Relaxed structures from a DFT study of these cases, among others:
- the reaction Ga* + F* + CH4(g) → Ga(CH3)* + HF(g) at a top Ga atom (originally bonded to 5 F) on amorphous GaF3
- the reaction Ga(CH3)* + 2 F* → Ga vacancy + GaF2(CH3)(g) at a top Ga atom (originally bonded to 5 F) on amorphous GaF3
- the reaction Ga* + 3 F* → Ga vacancy + GaF3(g) at a top Ga atom (originally bonded to 5 F) on amorphous GaF3
- the reaction Ga* + 3 F* + CH4(g) → Ga vacancy + GaF2(CH3)(g) + HF(g) at a top Ga atom (originally bonded to 5 F) on amorphous GaF3
- the vacancy left by removing a top Ga atom (originally bonded to 5 F) and 3 F on amorphous GaF3
- gaseous GaF2(CH3)
- the reaction Ga* + F* + Al(CH3)3(g) → Ga(CH3)* + AlF(CH3)2(g) at a top Ga atom (originally bonded to 5 F) on amorphous GaF3
- the reaction Ga* + 3 F* + Al(CH3)3(g) → Ga vacancy + GaF2(CH3)(g) + AlF(CH3)2(g) at a top Ga atom (originally bonded to 5 F) on amorphous GaF3

They can include metastable forms and reference structures, such as a clean host or a free molecule. Learned potentials proposed many of the starting structures, and made any amorphous part.

A slab (CF71Ga24H3), relaxed in r2SCAN+rVV10 with the first 37 atoms held:
99
Lattice="11.8 0 0 0 11.8 0 0 0 30" pbc="T T F"
F 5.499 10.3 6
F 2.721 4.565 6.251
F 8.123 4.655 6.911
F 0.906 1.278 6.956
F 5.497 5.391 7.026
F 10.036 0.454 7.3
F 3.39 7.111 7.346
F 7.75 7.463 7.412
Ga 3.699 5.171 7.524
F 10.577 3.028 7.555
Ga 5.578 10.918 7.602
F 7.37 11.511 7.599
F 5.22 0.968 7.843
Ga 7.06 5.948 7.872
F 0.721 6.88 7.936
F 3.733 10.646 8.024
Ga 11.488 1.407 8.189
F 8.195 2.291 8.338
F 4.308 3.477 8.263
Ga 9.163 3.945 8.331
F 10.085 5.64 8.307
F 1.759 9.291 8.547
Ga 8.721 0.465 8.625
Ga 2.305 7.481 8.839
F 2.752 1.047 8.898
F 10.232 8.165 8.928
F 5.935 9.578 8.884
F 2.911 5.622 9.138
F 5.808 6.727 9.138
F 9.158 10.447 9.086
Ga 2.246 11.035 9.052
F 0.512 11.544 9.05
Ga 4.396 1.905 9.258
F 7.716 4.903 9.253
Ga 11.276 6.661 9.362
F 0.51 2.511 9.515
F 10.194 1.097 9.606
F 3.766 8.149 9.844
F 0.306 5.086 9.875
F 9.927 3.686 10.001
F 4.715 0.172 10.174
F 7.66 0.4 10.19
F 5.961 2.283 10.213
F 1.038 7.484 10.231
Ga 5.649 8.218 10.243
F 7.623 8.206 10.319
Ga 9.277 9.064 10.263
F 3.5 2.798 10.63
F 2.724 10.674 10.815
Ga 11.58 3.591 10.877
F 10.15 6.725 10.918
F 10.897 9.222 11.18
F 8.062 3.048 11.401
F 5.246 9.63 11.4
F 5.961 4.65 11.533
F 1.572 1.141 11.648
Ga 7.041 1.468 11.588
F 1.446 3.818 11.73
F 3.079 5.947 11.769
F 5.488 7.136 11.781
F 8.726 10.061 11.755
Ga 4.334 11.223 11.847
F 11.066 2.16 11.956
F 6.077 0.011 12.309
Ga 2.721 2.583 12.328
F 10.82 4.588 12.261
F 11.182 11.43 12.305
F 8.429 5.61 12.519
F 3.862 1.104 12.613
F 8.5 0.872 12.686
Ga 4.791 5.541 12.653
F 0.303 6.802 12.65
Ga 7.413 4.1 12.836
Ga 10.251 6.268 12.88
Ga 10.266 9.866 12.928
F 6.316 2.494 12.999
Ga 0.302 1.056 13.066
F 3.86 3.854 13.061
F 9.657 8.088 13.131
F 2.305 8.29 13.091
Ga 2.042 6.446 13.251
F 3.554 10.444 13.332
F 1.552 2.301 13.789
F 0.085 9.374 13.805
F 6.2 5.084 13.892
F 8.583 3.196 14.011
F 3.9 6.459 13.979
F 1.336 11.588 14.046
Ga 1.893 9.818 14.098
F 9.518 10.825 14.26
Ga 8.933 1.265 14.442
F 10.805 1.401 14.388
F 1.574 5.224 14.378
F 10.223 5.915 14.584
F 2.286 9.396 15.72
H 6.979 0.624 15.84
C 7.995 0.937 16.075
H 8.506 0.142 16.613
H 7.969 1.85 16.666

A slab (CF71Ga24H3), relaxed in r2SCAN+rVV10 with the first 37 atoms held:
99
Lattice="11.8 0 0 0 11.8 0 0 0 30" pbc="T T F"
F 5.499 10.3 6
F 2.721 4.565 6.251
F 8.123 4.655 6.911
F 0.906 1.278 6.956
F 5.497 5.391 7.026
F 10.036 0.454 7.3
F 3.39 7.111 7.346
F 7.75 7.463 7.412
Ga 3.699 5.171 7.524
F 10.577 3.028 7.555
Ga 5.578 10.918 7.602
F 7.37 11.511 7.599
F 5.22 0.968 7.843
Ga 7.06 5.948 7.872
F 0.721 6.88 7.936
F 3.733 10.646 8.024
Ga 11.488 1.407 8.189
F 8.195 2.291 8.338
F 4.308 3.477 8.263
Ga 9.163 3.945 8.331
F 10.085 5.64 8.307
F 1.759 9.291 8.547
Ga 8.721 0.465 8.625
Ga 2.305 7.481 8.839
F 2.752 1.047 8.898
F 10.232 8.165 8.928
F 5.935 9.578 8.884
F 2.911 5.622 9.138
F 5.808 6.727 9.138
F 9.158 10.447 9.086
Ga 2.246 11.035 9.052
F 0.512 11.544 9.05
Ga 4.396 1.905 9.258
F 7.716 4.903 9.253
Ga 11.276 6.661 9.362
F 0.51 2.511 9.515
F 10.194 1.097 9.606
F 3.767 8.149 9.843
F 0.306 5.086 9.876
F 9.928 3.686 10.001
F 4.717 0.169 10.171
F 7.658 0.4 10.189
F 5.958 2.282 10.216
F 1.038 7.484 10.231
Ga 5.649 8.217 10.243
F 7.624 8.207 10.319
Ga 9.276 9.064 10.262
F 3.496 2.799 10.628
F 2.724 10.675 10.815
Ga 11.58 3.591 10.878
F 10.152 6.728 10.92
F 10.896 9.226 11.175
F 8.062 3.047 11.396
F 5.245 9.629 11.402
F 5.962 4.646 11.532
Ga 7.043 1.468 11.588
F 1.571 1.139 11.653
F 1.444 3.817 11.736
F 3.082 5.942 11.771
F 5.491 7.134 11.779
F 8.726 10.061 11.758
Ga 4.337 11.223 11.844
F 11.068 2.162 11.962
F 6.08 0.01 12.309
Ga 2.721 2.582 12.328
F 10.819 4.59 12.26
F 11.179 11.434 12.305
F 8.428 5.613 12.51
F 3.868 1.107 12.606
F 8.505 0.868 12.68
Ga 4.796 5.539 12.653
F 0.308 6.797 12.651
Ga 7.419 4.101 12.833
Ga 10.252 6.27 12.879
Ga 10.268 9.868 12.926
F 6.323 2.492 13.001
Ga 0.301 1.055 13.072
F 3.861 3.852 13.062
F 9.662 8.091 13.133
F 2.32 8.291 13.074
Ga 2.05 6.45 13.252
F 3.557 10.452 13.333
F 1.556 2.297 13.794
F 0.099 9.364 13.774
F 6.205 5.08 13.891
F 8.595 3.2 14
F 3.91 6.462 13.977
Ga 1.899 9.815 14.087
F 1.331 11.584 14.051
F 9.526 10.824 14.264
Ga 8.929 1.262 14.439
F 10.8 1.396 14.394
F 1.581 5.244 14.396
F 10.212 5.913 14.582
F 2.281 9.38 15.708
H 6.868 1.068 15.805
C 7.928 1.003 16.046
H 8.154 0.028 16.469
H 8.185 1.795 16.747

A slab (CF71Ga24H3), relaxed in r2SCAN+rVV10 with the first 37 atoms held:
99
Lattice="11.8 0 0 0 11.8 0 0 0 30" pbc="T T F"
F 5.499 10.3 6
F 2.721 4.565 6.251
F 8.123 4.655 6.911
F 0.906 1.278 6.956
F 5.497 5.391 7.026
F 10.036 0.454 7.3
F 3.39 7.111 7.346
F 7.75 7.463 7.412
Ga 3.699 5.171 7.524
F 10.577 3.028 7.555
Ga 5.578 10.918 7.602
F 7.37 11.511 7.599
F 5.22 0.968 7.843
Ga 7.06 5.948 7.872
F 0.721 6.88 7.936
F 3.733 10.646 8.024
Ga 11.488 1.407 8.189
F 8.195 2.291 8.338
F 4.308 3.477 8.263
Ga 9.163 3.945 8.331
F 10.085 5.64 8.307
F 1.759 9.291 8.547
Ga 8.721 0.465 8.625
Ga 2.305 7.481 8.839
F 2.752 1.047 8.898
F 10.232 8.165 8.928
F 5.935 9.578 8.884
F 2.911 5.622 9.138
F 5.808 6.727 9.138
F 9.158 10.447 9.086
Ga 2.246 11.035 9.052
F 0.512 11.544 9.05
Ga 4.396 1.905 9.258
F 7.716 4.903 9.253
Ga 11.276 6.661 9.362
F 0.51 2.511 9.515
F 10.194 1.097 9.606
F 3.781 8.144 9.834
F 0.284 5.059 9.89
F 9.921 3.637 10.015
F 4.776 0.203 10.165
F 7.681 0.469 10.244
F 5.93 2.347 10.229
F 1.016 7.473 10.216
F 7.631 8.143 10.228
Ga 5.66 8.238 10.221
Ga 9.236 9.06 10.259
F 3.444 2.847 10.615
F 2.866 10.603 10.714
Ga 11.579 3.561 10.896
F 10.195 6.67 10.924
F 10.749 9.314 11.255
F 8 3.112 11.436
F 5.311 9.675 11.4
Ga 6.992 1.53 11.62
F 5.779 4.755 11.552
F 8.49 9.998 11.734
F 1.455 3.838 11.759
F 5.568 7.229 11.776
Ga 4.328 11.205 11.828
F 11.461 1.938 11.861
F 3.02 6.099 11.917
F 10.79 4.467 12.301
F 2.089 8.599 12.329
F 1.194 11.374 12.251
F 5.968 0.13 12.385
F 3.598 1.107 12.372
Ga 2.816 2.802 12.381
F 8.387 5.623 12.406
Ga 4.693 5.791 12.71
F 10.54 11.544 12.701
Ga 7.242 4.247 12.76
F 0.242 6.853 12.782
F 8.333 1.008 12.88
Ga 10.243 6.22 12.873
F 6.195 2.615 12.977
F 9.454 7.953 13.057
Ga 9.887 9.786 13.053
F 3.869 3.989 13.22
Ga 0.155 0.8 13.288
F 3.472 10.545 13.343
Ga 2.05 7.019 13.44
Ga 1.604 9.976 13.541
F 1.601 2.027 13.58
F 11.616 9.396 13.688
F 6.12 5.274 13.882
F 3.998 6.996 13.923
F 8.407 3.44 14.061
F 10.702 1.677 14.406
F 1.839 5.586 14.42
Ga 8.813 1.662 14.55
F 9.053 10.392 14.484
F 10.113 5.787 14.556
F 0.984 11.465 14.613
F 1.971 8.557 14.706
H 7.005 1.032 16.13
C 8.09 1.072 16.215
H 8.481 0.079 16.422
H 8.371 1.775 16.997
